Relaxed structures from a DFT study of interstitial H in amorphous In-Ga-Zn oxide (In:Ga:Zn = 2:1:2)

They can include metastable forms and reference structures, such as a clean host or a free molecule. Learned potentials proposed many of the starting structures, and made any amorphous part.

A periodic cell (Ga14In28O91Zn28), relaxed in r2SCAN:
161
Lattice="12.618 0 0 0 12.618 0 0 0 12.618" pbc="T T T"
O 8.588 6.717 0.034
O 4.073 10.377 0.021
In 1.651 9.373 0.132
Zn 5.811 4.284 0.151
Ga 6.847 7.222 0.336
O 4.353 3.156 0.742
In 10.686 7.961 0.714
O 9.495 9.845 0.74
O 7.62 3.664 0.781
In 9.445 4.884 0.802
O 11.346 5.895 0.766
O 2.961 7.895 0.9
O 12.276 12.547 0.985
O 5.615 5.997 1.106
Zn 5.288 1.581 1.23
O 12.35 9.303 1.222
O 6.512 8.714 1.34
O 1.364 5.136 1.45
O 7.131 11.555 1.41
Ga 8.268 0.453 1.515
In 10.942 11.16 1.635
O 1.8 1.959 1.691
Ga 7.88 9.885 1.681
Zn 2.782 3.667 1.776
In 4.274 9.34 1.844
Zn 12.401 1.57 2.1
O 2.219 10.486 2.056
O 6.974 1.523 2.278
Zn 12.275 4.836 2.338
O 11.342 3.127 2.385
Zn 2.433 6.576 2.36
O 9.691 0.025 2.547
O 4.403 0.45 2.54
In 2.25 12.609 2.612
Ga 7.56 3.295 2.708
O 10.27 7.661 2.734
O 8.831 4.887 2.792
Zn 5.948 11.888 2.99
O 3.43 4.902 3.175
Zn 5.345 5.603 3.173
In 0.736 9.427 3.182
O 4.037 7.692 3.316
O 8.494 9.758 3.405
O 5.189 10.166 3.516
O 11.515 10.496 3.612
O 0.478 0.486 3.653
Ga 9.704 6.204 3.683
O 1.171 7.42 3.65
O 6.208 3.907 3.806
Zn 10.486 3.318 4.083
O 11.313 5.368 4.074
O 8.633 2.541 4.185
Zn 8.918 0.578 4.265
Zn 4.46 1.362 4.268
O 6.336 6.819 4.343
Ga 5.438 8.487 4.416
In 10.237 8.978 4.365
O 7.267 12.06 4.544
O 3.091 12.496 4.703
Ga 2.872 4.337 4.836
Zn 2.919 7.47 4.993
O 1.297 10.254 5.021
Ga 7.829 10.365 4.999
In 12.038 12.042 5.055
O 1.076 4.447 5.174
O 9.204 7.129 5.221
O 3.248 2.605 5.292
In 0.084 6.436 5.267
In 7.139 3.21 5.641
O 10.155 0.239 5.685
O 5.705 1.598 5.729
O 6.785 9.071 5.662
In 3.261 10.689 5.733
Ga 7.477 6.771 5.788
O 4.145 8.766 5.824
Zn 2.064 0.997 5.852
O 3.608 5.678 5.887
O 11.589 8.275 5.872
O 10.792 3.277 6.03
O 9.372 10.041 6.028
Zn 6.294 12.442 6.209
O 8.121 4.992 6.33
O 1.575 7.415 6.432
O 0.273 1.097 6.52
In 0.169 3.389 6.718
In 0.638 9.3 6.855
O 4.955 11.214 6.87
Zn 9.968 1.786 6.981
Zn 5.13 5.655 7.048
O 11.96 11.083 7.012
In 10.061 5.089 7.058
In 4.384 2.494 7.229
O 12.139 5.49 7.176
Zn 5.525 9.222 7.188
O 6.43 7.048 7.279
Zn 9.568 11.597 7.281
O 8.094 2.191 7.38
O 5.915 3.929 7.425
Zn 2.539 6.081 7.542
In 10.256 8.722 7.6
O 2.236 10.378 7.636
O 7.581 11.983 7.584
O 3.011 0.913 7.667
Ga 12.291 0.029 7.982
O 2.852 3.734 8.134
O 10.51 0.418 8.42
O 10.137 6.801 8.387
Zn 4.386 12.251 8.378
Ga 7.425 0.983 8.664
O 5.532 1.218 8.743
O 0.07 2.785 8.679
O 12.242 8.477 8.668
O 9.833 3.934 8.789
In 7.693 4.008 8.752
O 4.242 6.241 8.822
Ga 12.213 6.535 8.759
O 9.35 10.013 8.896
O 6.01 9.183 9.04
O 1.443 6.304 9.093
Zn 7.505 10.583 9.101
In 1.873 1.904 9.166
In 6.111 7.065 9.416
O 0.841 12.578 9.402
In 2.166 10.716 9.63
O 7.722 5.845 9.764
In 3.54 4.569 9.979
O 8.194 12.534 9.981
O 7.424 2.442 10.114
O 4.076 11.461 10.093
Ga 9.979 0.186 10.308
In 11.415 3.396 10.29
O 11.697 5.635 10.338
Ga 2.188 7.331 10.404
O 3.093 8.879 10.386
In 9.626 6.225 10.501
O 3.201 2.506 10.64
Zn 12.06 8.988 10.583
In 5.333 2.154 10.681
O 5.443 4.251 10.831
O 11.183 1.406 10.963
In 5.129 9.665 10.951
Zn 9.303 9.928 11.121
O 0.751 10.387 11.148
O 10.729 11.317 11.103
O 10.382 8.208 11.211
O 7.251 10.318 11.169
O 2.789 5.859 11.445
O 0.604 3.514 11.548
O 9.725 4.107 11.526
O 5.662 7.568 11.48
In 12.594 12.424 11.545
O 0.738 7.664 11.582
Zn 8.46 2.619 11.778
Zn 7.163 12.171 11.759
O 2.01 0.315 11.937
Zn 3.765 12.22 11.965
O 5.482 0.614 12.071
In 0.51 5.53 12.116
Zn 1.894 2.225 12.299
O 8.596 0.813 12.4
Zn 4.144 6.673 12.547

A periodic cell (Ga14HIn28O91Zn28, charge -1), relaxed in r2SCAN:
162
Lattice="12.618 0 0 0 12.618 0 0 0 12.618" pbc="T T T"
O 8.58 6.714 0.038
Zn 5.838 4.252 0.098
In 1.621 9.364 0.127
Ga 6.83 7.221 0.293
O 4.328 3.15 0.579
O 11.332 5.896 0.746
In 10.65 7.961 0.683
O 9.445 9.853 0.698
O 7.618 3.621 0.81
In 9.425 4.885 0.824
O 2.911 7.84 0.9
O 12.199 12.579 0.922
O 5.613 5.965 1.059
O 12.288 9.313 1.178
Zn 5.098 1.529 1.282
O 6.47 8.696 1.306
O 1.344 5.12 1.436
O 7.062 11.527 1.381
Ga 8.153 0.426 1.538
O 1.762 1.982 1.607
Ga 7.824 9.877 1.644
In 10.886 11.188 1.584
Zn 2.803 3.637 1.764
In 4.185 9.364 1.832
O 4.221 12.439 1.756
Zn 12.416 1.591 2.043
O 2.155 10.411 2.037
O 6.844 1.499 2.308
Zn 12.252 4.841 2.323
Zn 2.385 6.564 2.349
O 11.324 3.131 2.389
O 9.612 0.009 2.532
In 2.325 0.022 2.614
Ga 7.522 3.272 2.718
O 10.26 7.664 2.709
H 4.043 2.05 2.818
O 8.764 4.914 2.805
Zn 5.772 11.893 2.901
Zn 5.308 5.639 3.135
O 3.416 4.904 3.168
In 0.678 9.423 3.154
O 3.991 7.685 3.309
O 8.445 9.759 3.361
O 5.163 10.136 3.491
O 0.511 0.496 3.579
O 1.121 7.419 3.641
O 11.488 10.537 3.561
Ga 9.66 6.231 3.689
O 6.148 3.867 3.847
Zn 4.82 2.239 4.133
Zn 10.464 3.34 4.086
O 11.263 5.375 4.07
Zn 8.876 0.55 4.249
O 8.614 2.533 4.164
O 6.304 6.826 4.306
In 10.206 9.031 4.309
Ga 5.389 8.484 4.394
O 7.178 12.069 4.473
O 3.217 12.527 4.587
Ga 2.836 4.429 4.859
Ga 7.76 10.381 4.939
Zn 2.86 7.535 4.971
O 1.271 10.289 4.982
In 12.092 12.066 4.996
O 1.037 4.491 5.145
O 9.177 7.261 5.163
In 0.022 6.466 5.266
O 3.301 2.759 5.416
O 10.181 0.258 5.616
O 6.753 9.063 5.634
O 5.777 1.728 5.74
In 7.262 3.258 5.736
Ga 7.474 6.852 5.733
In 3.244 10.763 5.683
Zn 2.237 1.051 5.764
O 11.574 8.33 5.829
O 4.105 8.816 5.807
O 3.606 5.763 5.884
O 10.773 3.28 6.049
O 9.321 10.086 5.962
O 8.212 5.072 6.105
Zn 6.244 12.517 6.137
O 1.534 7.45 6.417
O 0.388 1.123 6.453
In 0.171 3.396 6.687
In 0.634 9.348 6.841
O 4.949 11.268 6.839
Zn 9.98 1.745 6.931
O 11.961 11.12 6.947
Zn 5.148 5.671 7.014
In 10.011 5.063 7.12
Zn 5.488 9.304 7.147
O 12.096 5.497 7.166
Zn 9.57 11.602 7.219
In 4.437 2.545 7.274
O 6.474 7.031 7.259
O 8.17 2.253 7.454
O 5.994 3.992 7.484
Zn 2.56 6.177 7.541
In 10.231 8.729 7.528
O 7.574 12.05 7.519
O 3.06 0.942 7.647
O 2.213 10.472 7.598
Ga 12.352 0.054 7.903
O 2.869 3.76 8.142
O 10.557 0.412 8.351
O 10.117 6.831 8.36
Zn 4.414 12.275 8.387
O 0.045 2.79 8.648
O 12.218 8.504 8.634
Ga 7.454 0.996 8.663
O 5.564 1.256 8.736
Ga 12.203 6.563 8.737
O 4.261 6.255 8.784
O 9.352 10.045 8.811
O 9.738 4.076 8.923
In 7.583 4.025 8.996
O 6.023 9.225 8.976
Zn 7.517 10.614 9.049
In 1.88 1.929 9.119
O 1.426 6.322 9.064
In 6.105 7.127 9.371
O 0.851 12.607 9.358
In 2.218 10.77 9.621
O 7.698 5.928 9.833
O 8.241 12.501 9.942
In 3.581 4.586 9.962
O 4.12 11.491 10.103
Ga 10.038 0.124 10.207
O 7.446 2.358 10.197
O 3.126 8.858 10.169
In 11.415 3.393 10.301
O 11.7 5.647 10.319
Ga 2.176 7.357 10.37
In 9.643 6.217 10.473
Zn 12.016 9.075 10.539
O 3.195 2.534 10.604
In 5.297 2.101 10.718
O 5.527 4.214 10.725
O 11.167 1.381 10.918
In 5.098 9.681 10.885
O 10.775 11.251 11.013
Zn 9.267 9.925 11.125
O 7.241 10.309 11.126
O 0.781 10.389 11.108
O 10.365 8.216 11.178
O 2.797 5.875 11.401
O 5.64 7.578 11.444
O 0.593 3.522 11.522
O 0.736 7.681 11.548
In 0.009 12.425 11.513
O 9.739 4.063 11.579
Zn 7.168 12.165 11.725
Zn 8.539 2.534 11.829
O 2.042 0.298 11.861
O 5.519 0.586 12.056
In 0.513 5.541 12.099
Zn 1.916 2.213 12.243
Zn 3.785 12.161 12.279
O 8.599 0.746 12.443
Zn 4.13 6.694 12.536
O 3.908 10.194 12.539

A periodic cell (Ga14HIn28O91Zn28, charge -1), relaxed in HSE06:
162
Lattice="12.618 0 0 0 12.618 0 0 0 12.618" pbc="T T T"
Zn 5.823 4.238 0.114
In 1.565 9.318 0.122
Ga 6.829 7.202 0.26
O 4.32 3.145 0.618
In 10.72 7.959 0.665
O 9.466 9.869 0.726
O 7.617 3.619 0.817
In 9.406 4.891 0.796
O 11.314 5.885 0.752
O 2.913 7.841 0.893
O 12.136 12.579 0.879
O 5.607 5.968 1.038
O 12.287 9.317 1.209
Zn 5.106 1.521 1.286
O 6.509 8.673 1.267
O 7.073 11.517 1.376
Ga 8.156 0.413 1.54
O 1.344 5.113 1.456
O 1.77 1.963 1.624
Ga 7.822 9.866 1.647
In 10.895 11.191 1.633
Zn 2.805 3.624 1.814
In 4.158 9.36 1.82
O 4.218 12.436 1.765
Zn 12.426 1.569 2.032
O 2.148 10.398 2.013
O 6.86 1.498 2.308
Zn 12.248 4.822 2.334
O 11.357 3.106 2.433
Zn 2.376 6.565 2.353
O 9.604 12.615 2.544
In 2.346 0.022 2.639
Ga 7.538 3.27 2.719
O 10.24 7.664 2.67
O 8.797 4.902 2.786
H 4.024 2.001 2.859
Zn 5.779 11.873 2.887
Zn 5.295 5.647 3.127
O 3.408 4.902 3.212
In 0.701 9.429 3.167
O 3.98 7.69 3.305
O 8.453 9.758 3.348
O 5.205 10.098 3.429
O 0.497 0.427 3.541
O 11.502 10.521 3.574
Ga 9.677 6.23 3.666
O 1.115 7.425 3.651
O 6.17 3.876 3.846
Zn 4.842 2.301 4.141
Zn 10.471 3.345 4.103
O 11.276 5.395 4.074
O 8.616 2.538 4.175
Zn 8.86 0.552 4.252
O 6.29 6.827 4.303
In 10.205 9.017 4.272
Ga 5.382 8.486 4.385
O 7.173 12.055 4.477
O 3.182 12.503 4.613
Ga 2.836 4.458 4.914
Ga 7.763 10.369 4.918
Zn 2.85 7.564 4.968
O 1.29 10.254 4.989
In 12.074 12.08 4.984
O 9.163 7.261 5.127
O 1.041 4.507 5.205
In 0.024 6.47 5.284
O 3.328 2.789 5.44
O 10.181 0.264 5.607
O 6.749 9.068 5.62
O 5.795 1.739 5.75
In 7.28 3.255 5.747
Ga 7.473 6.829 5.71
In 3.215 10.767 5.735
Zn 2.261 1.086 5.779
O 11.559 8.324 5.806
O 4.106 8.841 5.794
O 3.598 5.801 5.918
O 9.333 10.08 5.909
O 10.781 3.294 6.069
O 8.236 5.065 6.088
Zn 6.244 12.516 6.139
O 1.516 7.49 6.415
O 0.403 1.17 6.45
In 0.157 3.427 6.728
In 0.599 9.361 6.834
O 4.939 11.274 6.844
Zn 9.986 1.747 6.93
O 12.001 11.157 6.908
Zn 5.155 5.652 7.024
In 10.005 5.059 7.145
Zn 5.506 9.325 7.135
O 12.068 5.532 7.184
O 6.492 7.017 7.242
Zn 9.578 11.586 7.197
In 4.467 2.536 7.285
O 8.174 2.243 7.458
O 6.023 3.984 7.492
In 10.188 8.69 7.455
O 7.573 12.052 7.522
Zn 2.597 6.34 7.579
O 2.189 10.441 7.622
O 3.076 0.945 7.651
Ga 12.392 0.076 7.879
O 2.928 3.722 8.177
O 10.594 0.41 8.321
O 10.076 6.839 8.358
Zn 4.412 12.274 8.4
O 12.156 8.544 8.617
Ga 7.46 0.987 8.664
O 5.57 1.245 8.746
O 0.083 2.821 8.678
O 9.387 10.069 8.696
O 4.282 6.258 8.779
Ga 12.177 6.602 8.762
O 9.745 4.04 8.916
In 7.606 4.004 9.006
O 6.035 9.214 8.973
In 1.907 1.932 9.116
O 1.4 6.38 9.063
Zn 7.564 10.597 9.053
In 6.127 7.123 9.344
O 0.872 12.608 9.345
In 2.213 10.734 9.636
O 7.706 5.912 9.809
O 8.278 12.504 9.934
In 3.603 4.59 9.957
Ga 10.079 0.09 10.142
O 4.107 11.454 10.092
O 7.434 2.349 10.198
O 3.092 8.834 10.209
In 11.414 3.385 10.318
O 11.658 5.661 10.319
Ga 2.115 7.349 10.43
Zn 11.777 9.391 10.383
In 9.627 6.264 10.48
O 3.189 2.535 10.621
In 5.285 2.098 10.709
O 5.518 4.192 10.742
O 11.192 1.334 10.885
In 5.086 9.659 10.869
O 10.792 11.175 10.917
O 7.238 10.327 11.111
O 0.768 10.382 11.109
O 10.332 8.258 11.192
Zn 9.192 9.937 11.287
O 2.809 5.856 11.384
O 5.652 7.572 11.409
In 0.038 12.435 11.509
O 0.558 3.521 11.56
O 9.752 4.018 11.591
O 0.724 7.615 11.642
Zn 7.162 12.189 11.714
Zn 8.531 2.515 11.833
O 2.042 0.299 11.874
O 5.506 0.592 12.042
In 0.496 5.52 12.131
Zn 1.936 2.22 12.258
Zn 3.782 12.14 12.288
O 8.6 0.73 12.452
Zn 4.129 6.708 12.508
O 3.954 10.186 12.536
O 8.567 6.677 12.589

A periodic cell (Ga14In28O91Zn28), relaxed in r2SCAN:
161
Lattice="12.618 0 0 0 12.618 0 0 0 12.618" pbc="T T T"
O 8.569 6.72 0.017
Zn 5.815 4.279 0.093
In 1.642 9.384 0.106
Ga 6.826 7.218 0.308
O 4.366 3.16 0.717
O 11.321 5.884 0.745
In 10.665 7.96 0.688
O 9.465 9.849 0.707
O 7.608 3.648 0.758
In 9.408 4.895 0.788
O 2.943 7.895 0.864
O 12.213 12.566 0.916
O 5.6 5.979 1.074
Zn 5.304 1.561 1.152
O 12.338 9.308 1.188
O 6.481 8.706 1.31
O 1.347 5.132 1.426
O 7.07 11.546 1.411
Ga 8.244 0.407 1.501
In 10.928 11.157 1.599
O 1.812 1.949 1.656
Zn 2.771 3.663 1.734
Ga 7.844 9.885 1.652
In 4.253 9.35 1.812
O 2.226 10.508 2.036
Zn 12.414 1.555 2.053
O 6.981 1.517 2.25
Zn 12.25 4.824 2.307
Zn 2.405 6.58 2.323
O 11.341 3.107 2.381
O 9.669 -0.001 2.531
O 4.452 0.599 2.609
In 2.338 0.034 2.696
Ga 7.557 3.275 2.686
O 10.266 7.64 2.705
O 8.731 4.915 2.773
Zn 5.888 11.919 3.024
O 3.409 4.896 3.148
Zn 5.311 5.556 3.129
In 0.735 9.436 3.142
O 3.997 7.698 3.277
O 8.477 9.744 3.366
O 5.184 10.155 3.485
O 0.48 0.483 3.6
O 1.138 7.412 3.616
O 11.507 10.497 3.572
Ga 9.664 6.199 3.667
O 6.07 3.712 3.763
Zn 4.801 1.944 4.023
Zn 10.511 3.296 4.088
O 11.266 5.345 4.055
Zn 8.912 0.562 4.242
O 8.634 2.545 4.165
O 6.281 6.76 4.305
In 10.23 8.984 4.319
Ga 5.404 8.458 4.369
O 7.259 12.045 4.526
O 3.099 12.438 4.693
Ga 2.847 4.364 4.826
Zn 2.878 7.482 4.949
O 1.268 10.229 4.994
Ga 7.803 10.339 4.957
In 12.072 12.037 5.01
O 1.053 4.439 5.148
O 3.326 2.642 5.219
In 0.046 6.427 5.238
O 9.171 7.185 5.163
O 10.176 0.239 5.637
O 6.774 9.014 5.604
O 5.766 1.629 5.717
In 7.21 3.2 5.681
Ga 7.457 6.802 5.732
In 3.245 10.672 5.713
Zn 2.155 1.014 5.794
O 11.562 8.265 5.842
O 4.131 8.746 5.794
O 3.6 5.698 5.866
O 10.788 3.262 6.038
O 9.347 10.036 5.99
O 8.153 5.014 6.175
Zn 6.25 12.44 6.162
O 1.543 7.415 6.391
O 0.336 1.109 6.482
In 0.175 3.382 6.712
In 0.607 9.296 6.825
O 4.962 11.183 6.849
Zn 9.981 1.75 6.949
Zn 5.137 5.638 7.009
O 11.957 11.088 6.962
In 10.028 5.064 7.06
Zn 5.519 9.203 7.146
In 4.414 2.486 7.189
O 12.113 5.48 7.152
Zn 9.567 11.587 7.222
O 6.443 7.024 7.253
O 8.137 2.207 7.415
O 5.952 3.937 7.434
Zn 2.558 6.166 7.518
O 7.577 11.99 7.533
O 3.041 0.907 7.633
In 10.224 8.702 7.555
O 2.223 10.347 7.605
Ga 12.314 0.03 7.922
O 2.868 3.699 8.094
Zn 4.397 12.237 8.344
O 10.525 0.393 8.369
O 10.114 6.793 8.356
Ga 7.43 0.962 8.637
O 12.218 8.47 8.639
O 5.542 1.21 8.714
O 0.071 2.779 8.673
Ga 12.206 6.531 8.728
In 7.652 3.992 8.847
O 9.789 3.992 8.832
O 4.239 6.24 8.779
O 9.33 9.992 8.858
O 6.001 9.178 9.001
In 1.886 1.883 9.125
O 1.438 6.305 9.061
Zn 7.494 10.577 9.053
In 6.101 7.071 9.384
O 0.844 12.565 9.353
In 2.162 10.703 9.591
O 7.703 5.859 9.781
In 3.534 4.568 9.929
O 8.198 12.502 9.943
O 7.418 2.39 10.144
O 4.07 11.452 10.057
Ga 9.988 0.143 10.239
In 11.409 3.383 10.284
O 11.696 5.629 10.309
O 3.088 8.865 10.344
Ga 2.167 7.327 10.389
In 9.629 6.207 10.467
In 5.31 2.135 10.65
O 3.19 2.516 10.616
Zn 12.034 9.004 10.55
O 5.453 4.236 10.764
O 11.155 1.384 10.917
In 5.114 9.658 10.917
O 10.737 11.272 11.03
Zn 9.28 9.907 11.09
O 7.231 10.304 11.137
O 0.751 10.381 11.112
O 10.369 8.195 11.187
O 2.782 5.846 11.409
O 9.723 4.083 11.531
O 5.641 7.561 11.452
In 12.582 12.415 11.497
O 0.573 3.508 11.552
O 0.722 7.662 11.56
Zn 7.154 12.154 11.72
Zn 8.488 2.573 11.79
O 1.991 0.326 11.854
Zn 3.729 12.207 11.924
O 5.46 0.586 12.031
In 0.489 5.53 12.095
Zn 1.873 2.219 12.268
O 8.58 0.764 12.389
Zn 4.126 6.668 12.52
O 4.043 10.373 12.599

A periodic cell (Ga14HIn28O91Zn28, charge +1), relaxed in r2SCAN:
162
Lattice="12.618 0 0 0 12.618 0 0 0 12.618" pbc="T T T"
O 4.284 10.422 0.04
O 8.622 6.669 0.058
In 1.569 9.282 0.103
Zn 5.754 4.242 0.198
Ga 6.878 7.181 0.362
O 4.211 3.143 0.722
O 11.347 5.951 0.699
In 10.616 7.982 0.697
O 9.459 9.881 0.724
O 7.605 3.652 0.784
In 9.529 4.785 0.836
O 2.979 7.901 0.866
O 12.327 0.016 1.008
O 5.604 5.976 1.107
Zn 5.172 1.573 1.232
O 12.276 9.355 1.195
O 1.331 5.217 1.406
O 6.537 8.671 1.37
O 7.093 11.563 1.414
Ga 8.198 0.473 1.511
Zn 12.185 1.885 1.566
O 1.549 2.16 1.564
In 10.911 11.194 1.602
Ga 7.853 9.9 1.688
In 2.013 0.032 1.823
Zn 2.694 3.76 1.782
In 4.271 9.354 1.821
O 2.17 10.452 1.883
O 11.133 3.326 2.128
O 6.854 1.502 2.266
Zn 12.249 5.027 2.31
Zn 2.429 6.632 2.351
O 9.69 0.092 2.486
O 4.178 0.434 2.477
Ga 7.487 3.276 2.677
O 10.242 7.697 2.726
O 8.823 4.886 2.816
Zn 5.857 11.934 2.96
O 3.399 4.936 3.174
Zn 5.326 5.635 3.166
In 0.742 9.495 3.16
O 4.018 7.717 3.314
O 8.516 9.817 3.398
O 5.157 10.191 3.508
O 1.13 7.467 3.601
O 11.512 10.559 3.591
O 0.858 0.125 3.652
Ga 9.661 6.251 3.664
O 6.175 3.934 3.783
Zn 10.354 3.429 3.949
O 11.298 5.412 4.019
O 8.584 2.515 4.112
Zn 8.927 0.562 4.25
H 1.707 12.571 4.179
Zn 4.291 1.291 4.251
O 6.332 6.842 4.325
Ga 5.44 8.513 4.402
In 10.242 9.017 4.352
O 7.246 12.085 4.518
Ga 2.863 4.349 4.834
O 3.07 12.501 4.923
Zn 2.923 7.482 4.996
O 1.298 10.221 5.038
Ga 7.829 10.401 4.994
O 1.056 4.476 5.111
In 12.067 12.006 5.092
In 0.077 6.475 5.229
O 9.206 7.13 5.237
O 3.204 2.627 5.34
In 7.099 3.197 5.592
O 6.797 9.088 5.639
O 10.195 0.254 5.652
O 5.643 1.595 5.673
Ga 7.466 6.771 5.772
O 4.168 8.751 5.837
In 3.279 10.656 5.771
O 10.755 3.302 5.898
O 3.603 5.681 5.889
O 11.579 8.298 5.857
O 9.382 10.068 6.019
Zn 2.131 1.029 6.09
Zn 6.277 12.459 6.193
O 8.099 4.98 6.306
O 1.572 7.409 6.413
O 0.262 1.068 6.465
In 0.11 3.398 6.607
Zn 9.975 1.828 6.943
In 0.632 9.291 6.866
O 4.986 11.2 6.911
In 10.052 5.12 6.991
O 12.128 5.5 7.13
Zn 5.119 5.686 7.052
O 11.983 11.109 7.066
In 4.409 2.514 7.227
Zn 5.567 9.214 7.189
O 8.085 2.185 7.304
O 6.441 7.061 7.273
Zn 9.609 11.613 7.289
O 5.912 3.952 7.411
Zn 2.509 6.031 7.526
In 10.23 8.718 7.585
O 7.608 11.991 7.553
O 2.228 10.368 7.654
O 3.045 0.974 7.813
Ga 12.308 0.078 8.016
O 2.875 3.787 8.162
O 10.526 0.466 8.431
O 10.127 6.794 8.373
Zn 4.423 12.259 8.396
Ga 7.468 0.988 8.621
O 0.022 2.773 8.57
O 12.222 8.476 8.648
O 5.578 1.22 8.712
O 9.868 3.863 8.672
In 7.732 4.019 8.67
Ga 12.189 6.536 8.726
O 4.252 6.275 8.841
O 9.388 10.051 8.886
O 6.047 9.175 9.046
O 1.424 6.32 9.068
Zn 7.529 10.598 9.074
In 1.841 2.05 9.175
In 6.148 7.059 9.415
O 0.874 0.037 9.461
In 2.2 10.692 9.636
O 7.749 5.823 9.739
In 3.599 4.593 9.99
O 8.222 12.566 9.968
O 7.465 2.472 10.054
O 4.088 11.461 10.1
In 11.393 3.406 10.213
Ga 9.992 0.228 10.329
O 11.676 5.629 10.303
Ga 2.211 7.329 10.362
In 9.615 6.242 10.542
O 3.103 8.886 10.454
Zn 12.041 8.996 10.546
In 5.395 2.158 10.627
O 3.243 2.47 10.636
O 5.458 4.239 10.872
O 11.223 1.434 10.997
In 5.193 9.642 10.96
Zn 9.306 9.963 11.117
O 7.289 10.347 11.143
O 0.75 10.411 11.131
O 10.361 8.236 11.191
O 10.737 11.37 11.163
O 0.654 3.513 11.417
O 2.791 5.867 11.429
O 9.733 4.101 11.501
O 5.712 7.546 11.485
O 0.724 7.663 11.518
In 0.007 12.432 11.512
Zn 7.188 12.188 11.741
Zn 8.431 2.643 11.752
Zn 3.894 12.195 11.94
In 0.499 5.531 12.048
O 5.533 0.67 12.058
Zn 2.064 2.342 12.243
O 2.11 0.254 12.267
O 8.594 0.846 12.406
Zn 4.164 6.687 12.523

A periodic cell (Ga14HIn28O91Zn28, charge +1), relaxed in HSE06:
162
Lattice="12.618 0 0 0 12.618 0 0 0 12.618" pbc="T T T"
O 8.608 6.661 0.03
O 4.308 10.405 0.026
In 1.53 9.271 0.128
Zn 5.75 4.243 0.205
Ga 6.87 7.18 0.337
O 11.329 5.952 0.71
In 10.621 7.986 0.697
O 9.48 9.896 0.723
O 4.227 3.145 0.754
O 7.607 3.659 0.796
In 9.498 4.818 0.824
O 2.965 7.909 0.85
O 12.31 12.612 0.997
O 5.595 5.989 1.085
Zn 5.181 1.564 1.239
O 12.273 9.344 1.219
O 6.561 8.671 1.335
O 1.327 5.223 1.415
O 7.107 11.562 1.405
Ga 8.206 0.467 1.508
Zn 12.205 1.862 1.592
O 1.566 2.141 1.576
In 10.915 11.188 1.635
Ga 7.862 9.899 1.674
In 2.027 0.026 1.826
Zn 2.699 3.76 1.797
In 4.265 9.346 1.798
O 2.159 10.451 1.879
O 11.172 3.299 2.182
O 6.875 1.503 2.266
Zn 12.237 5.003 2.312
Zn 2.419 6.637 2.355
O 9.69 0.08 2.486
O 4.184 0.428 2.488
Ga 7.502 3.272 2.685
O 10.237 7.701 2.714
O 8.854 4.88 2.81
Zn 5.865 11.919 2.943
O 3.387 4.934 3.202
Zn 5.321 5.619 3.164
In 0.754 9.501 3.177
O 3.997 7.735 3.296
O 8.534 9.826 3.38
O 5.19 10.165 3.449
O 1.129 7.48 3.62
O 11.523 10.55 3.604
O 0.86 0.106 3.653
Ga 9.674 6.254 3.661
O 6.203 3.939 3.791
Zn 10.361 3.431 3.971
O 11.306 5.43 4.034
O 8.588 2.514 4.128
Zn 8.914 0.554 4.24
H 1.704 12.56 4.182
Zn 4.288 1.289 4.267
O 6.299 6.846 4.322
In 10.24 9.011 4.343
Ga 5.42 8.519 4.385
O 7.241 12.069 4.521
Ga 2.857 4.366 4.869
O 3.056 12.499 4.93
Zn 2.907 7.507 4.986
O 1.301 10.217 5.047
Ga 7.829 10.384 4.969
In 12.065 12.011 5.089
O 1.056 4.483 5.165
In 0.071 6.477 5.245
O 9.18 7.164 5.196
O 3.222 2.644 5.352
O 10.2 0.242 5.63
In 7.115 3.202 5.6
O 6.78 9.091 5.615
O 5.657 1.6 5.682
Ga 7.458 6.773 5.745
O 4.151 8.784 5.814
In 3.251 10.676 5.815
O 10.756 3.307 5.931
O 3.598 5.705 5.906
O 11.565 8.298 5.855
O 9.373 10.055 6.003
Zn 2.132 1.064 6.077
Zn 6.28 12.453 6.194
O 8.122 4.993 6.258
O 1.554 7.436 6.41
O 0.266 1.089 6.48
In 0.093 3.424 6.647
Zn 9.972 1.798 6.912
In 0.609 9.297 6.861
O 4.976 11.204 6.916
In 10.032 5.105 7.03
Zn 5.135 5.662 7.047
O 11.996 11.117 7.04
O 12.096 5.517 7.136
In 4.434 2.506 7.231
Zn 5.565 9.218 7.168
O 8.1 2.196 7.326
O 6.446 7.055 7.254
Zn 9.603 11.596 7.28
O 5.944 3.941 7.407
Zn 2.55 6.148 7.543
In 10.216 8.701 7.566
O 7.605 12.005 7.562
O 2.196 10.361 7.67
O 3.057 0.968 7.795
Ga 12.33 0.064 8.005
O 2.932 3.746 8.186
O 10.55 0.457 8.4
O 10.105 6.8 8.371
Zn 4.424 12.263 8.406
Ga 7.469 0.996 8.631
O 0.065 2.823 8.605
O 12.203 8.477 8.643
O 5.578 1.223 8.727
O 9.852 3.898 8.725
In 7.724 4.004 8.708
Ga 12.183 6.541 8.731
O 4.271 6.261 8.828
O 9.389 10.047 8.847
O 6.045 9.169 9.033
O 1.42 6.34 9.063
Zn 7.537 10.596 9.065
In 1.867 2.03 9.152
In 6.153 7.066 9.388
O 0.881 0.03 9.456
In 2.208 10.66 9.646
O 7.74 5.826 9.73
In 3.597 4.595 9.985
O 8.253 12.588 9.962
O 7.439 2.47 10.075
O 4.078 11.443 10.096
In 11.404 3.407 10.242
Ga 10.03 0.211 10.275
O 11.667 5.64 10.304
Ga 2.184 7.327 10.385
O 3.11 8.862 10.423
In 9.612 6.234 10.526
Zn 12.018 9.017 10.535
In 5.366 2.155 10.633
O 3.211 2.465 10.65
O 5.432 4.217 10.877
In 5.199 9.635 10.945
O 11.241 1.414 10.969
Zn 9.306 9.969 11.123
O 0.769 10.399 11.141
O 7.289 10.365 11.115
O 10.771 11.344 11.089
O 10.351 8.233 11.201
O 2.786 5.861 11.415
O 0.601 3.53 11.487
O 9.74 4.096 11.519
O 5.715 7.549 11.457
O 0.707 7.658 11.534
In 0.011 12.416 11.51
Zn 7.2 12.208 11.726
Zn 8.433 2.639 11.761
Zn 3.891 12.175 11.937
O 5.521 0.671 12.05
In 0.475 5.536 12.074
Zn 2.03 2.334 12.246
O 2.103 0.237 12.283
O 8.596 0.846 12.414
Zn 4.159 6.705 12.498
